Relaxed structures: Fm-3m MgS(100) on R-3m Sr3P2O8(01-12)

6 cells of MgS(100) on 2 of Sr3P2O8(01-12), with [011] along [01-1-1]; the film is strained by −0.7% and −2.4% in the plane and +1.2% along its normal. The learned potential PET-MAD placed the film on the substrate, for up to three pairs of terminations. DFT then relaxed up to 6 Å on each side of the interface, with the rest of the substrate held and the rest of the film rigid, and the same atoms of each slab alone.

The strained slab of Fm-3m MgS(100) alone (42 Mg and 42 S atoms), relaxed in r2SCAN+rVV10:
84
Lattice="0 7.2728 0 -10.7265 0 0 0 0 30.24" pbc="T T F"
S -8.919 1.659 7.182
S -5.344 1.659 7.182
S -1.768 1.659 7.182
S -8.919 5.296 7.182
S -5.344 5.296 7.182
S -1.768 5.296 7.182
Mg -10.707 3.478 7.377
Mg -7.132 3.478 7.377
Mg -3.556 3.478 7.377
Mg -10.707 7.114 7.377
Mg -7.132 7.114 7.377
Mg -3.556 7.114 7.377
Mg -8.919 1.66 9.832
Mg -5.343 1.66 9.832
Mg -1.768 1.66 9.832
Mg -8.919 5.296 9.832
Mg -5.343 5.296 9.832
Mg -1.768 5.296 9.832
S -10.707 3.478 9.898
S -7.131 3.478 9.899
S -3.556 3.478 9.898
S -10.707 7.114 9.898
S -7.131 7.114 9.898
S -3.556 7.114 9.898
S -8.918 1.661 12.5
S -5.343 1.661 12.5
S -1.767 1.661 12.5
Mg -10.706 3.479 12.5
Mg -7.13 3.479 12.5
Mg -3.555 3.479 12.5
S -8.918 5.297 12.5
S -5.343 5.297 12.5
S -1.767 5.297 12.5
Mg -10.706 7.115 12.5
Mg -7.13 7.115 12.5
Mg -3.555 7.115 12.5
Mg -8.918 1.661 15.121
Mg -5.343 1.661 15.121
Mg -1.767 1.661 15.121
S -10.706 3.479 15.121
S -7.13 3.479 15.121
S -3.555 3.479 15.121
Mg -8.918 5.297 15.121
Mg -5.343 5.297 15.121
Mg -1.767 5.297 15.121
S -10.706 7.115 15.121
S -7.13 7.115 15.121
S -3.555 7.115 15.121
S -8.918 1.661 17.741
S -5.343 1.661 17.741
S -1.767 1.661 17.741
Mg -10.706 3.479 17.741
Mg -7.13 3.479 17.741
Mg -3.555 3.479 17.741
S -8.918 5.297 17.741
S -5.343 5.297 17.741
S -1.767 5.297 17.741
Mg -10.706 7.115 17.741
Mg -7.13 7.115 17.741
Mg -3.555 7.115 17.741
S -10.707 3.476 20.327
S -7.131 3.476 20.327
S -3.556 3.476 20.327
S -10.707 7.112 20.327
S -7.131 7.112 20.327
S -3.556 7.112 20.327
Mg -8.919 1.659 20.413
Mg -5.344 1.659 20.413
Mg -1.768 1.659 20.413
Mg -8.919 5.296 20.413
Mg -5.344 5.296 20.413
Mg -1.768 5.296 20.413
Mg -10.709 3.477 22.853
Mg -7.134 3.477 22.853
Mg -3.558 3.477 22.853
Mg -10.709 7.113 22.853
Mg -7.134 7.113 22.853
Mg -3.558 7.113 22.853
S -8.92 1.657 23.044
S -5.344 1.657 23.044
S -1.769 1.657 23.044
S -8.92 5.293 23.044
S -5.344 5.293 23.044
S -1.769 5.293 23.044
